Relaxed structures: Pca21 ZrO2(100) on R-3m Sb2Te3(0001)

3 cells of ZrO2(100) on 5 of Sb2Te3(0001), with [011] along [10-10]; the film is strained by +3.4% and −0.6% in the plane and −0.8% along its normal. The learned potential PET-MAD placed the film on the substrate, for up to three pairs of terminations. DFT then relaxed up to 6 Å on each side of the interface, with the rest of the substrate held and the rest of the film rigid, and the same atoms of each slab alone.

The strained slab of Pca21 ZrO2(100) alone (84 O and 42 Zr atoms), relaxed in r2SCAN+rVV10:
126
Lattice="0 7.4168 0 -10.7052 -3.7084 0 0 0 32" pbc="T T F"
O -7.322 4.336 7.123
O -3.497 0.579 7.172
O -0.198 1.452 7.228
O -0.267 5.165 7.185
O -7.591 0.671 7.323
O -3.841 4.368 7.295
Zr -3.689 2.375 8.047
Zr -0.123 3.345 8.04
Zr -7.385 -1.326 8.056
Zr -7.392 2.5 8.14
Zr -0.312 7.039 8.072
Zr -3.747 -1.277 8.167
O -5.612 -0.77 8.817
O -9.211 3.069 8.849
O -1.969 3.064 8.852
O -5.494 2.552 8.998
O -9.076 -0.989 9.168
O -1.96 6.402 9.201
O -3.689 0.919 9.723
O -7.258 4.532 9.699
O -0.114 4.492 9.784
O -0.316 0.859 9.939
O -7.456 1.228 10.003
O -3.881 4.84 9.996
Zr -5.524 0.719 10.596
Zr -9.084 -3.052 10.65
Zr -1.939 4.381 10.668
Zr -9.144 0.578 10.938
Zr -2.053 0.556 10.937
Zr -5.607 4.338 10.921
O -6.08 -1.063 11.479
O -9.592 2.606 11.529
O -2.463 2.613 11.51
O -9.224 -1.339 11.908
O -5.626 2.407 11.87
O -2.084 6.084 11.932
O -3.881 0.526 12.25
O -7.415 4.245 12.256
O -0.288 4.246 12.275
O -7.901 0.781 12.688
O -0.765 0.781 12.688
O -4.333 4.489 12.688
Zr -7.353 -1.292 13.23
Zr -3.785 2.417 13.23
Zr -0.217 6.125 13.23
Zr -3.685 -1.165 13.542
Zr -7.254 2.543 13.542
Zr -0.117 2.543 13.542
O -5.657 -0.57 14.11
O -9.226 3.139 14.11
O -2.089 3.139 14.11
O -8.967 -1.073 14.602
O -5.399 2.635 14.602
O -1.831 6.343 14.602
O -3.614 0.78 14.801
O -7.183 4.489 14.801
O -0.046 4.489 14.801
O -7.441 1.285 15.294
O -0.304 1.285 15.294
O -3.873 4.993 15.294
Zr -9.037 -3.018 15.862
Zr -5.468 0.691 15.862
Zr -1.9 4.399 15.862
Zr -9.139 0.562 16.174
Zr -2.002 0.562 16.174
Zr -5.57 4.27 16.174
O -6.116 -1.074 16.715
O -9.684 2.635 16.715
O -2.547 2.635 16.715
O -9.208 -1.336 17.21
O -5.64 2.372 17.21
O -2.071 6.081 17.21
O -3.855 0.519 17.425
O -7.424 4.227 17.425
O -0.287 4.228 17.425
O -7.901 0.781 17.92
O -0.765 0.781 17.92
O -4.333 4.489 17.92
Zr -7.353 -1.292 18.462
Zr -3.785 2.417 18.462
Zr -0.217 6.125 18.462
Zr -3.685 -1.165 18.774
Zr -7.254 2.543 18.774
Zr -0.117 2.543 18.774
O -5.657 -0.57 19.342
O -9.226 3.139 19.342
O -2.089 3.139 19.342
O -8.98 -1.06 19.77
O -5.412 2.648 19.77
O -1.843 6.357 19.77
O -3.629 0.786 20.122
O -7.198 4.495 20.122
O -0.061 4.495 20.122
O -7.416 1.215 20.492
O -0.279 1.215 20.492
O -3.847 4.923 20.492
Zr -9.069 -3.012 21.138
Zr -5.501 0.696 21.138
Zr -1.933 4.404 21.138
Zr -9.122 0.591 21.392
Zr -1.985 0.591 21.392
Zr -5.554 4.299 21.392
O -5.847 -1.11 22.03
O -9.416 2.598 22.03
O -2.279 2.598 22.03
O -9.149 -1.267 22.297
O -5.581 2.442 22.297
O -2.013 6.15 22.297
O -3.777 0.6 22.885
O -7.345 4.308 22.885
O -0.208 4.308 22.885
O -7.588 0.693 23.097
O -0.452 0.693 23.097
O -4.02 4.402 23.097
Zr -7.353 -1.205 23.808
Zr -3.784 2.503 23.808
Zr -0.216 6.211 23.808
Zr -3.712 -1.2 23.903
Zr -7.28 2.508 23.903
Zr -0.143 2.508 23.903
O -5.577 -1.144 24.739
O -9.146 2.565 24.739
O -2.009 2.565 24.739
O -9.113 -1.243 24.878
O -5.545 2.466 24.878
O -1.976 6.174 24.878
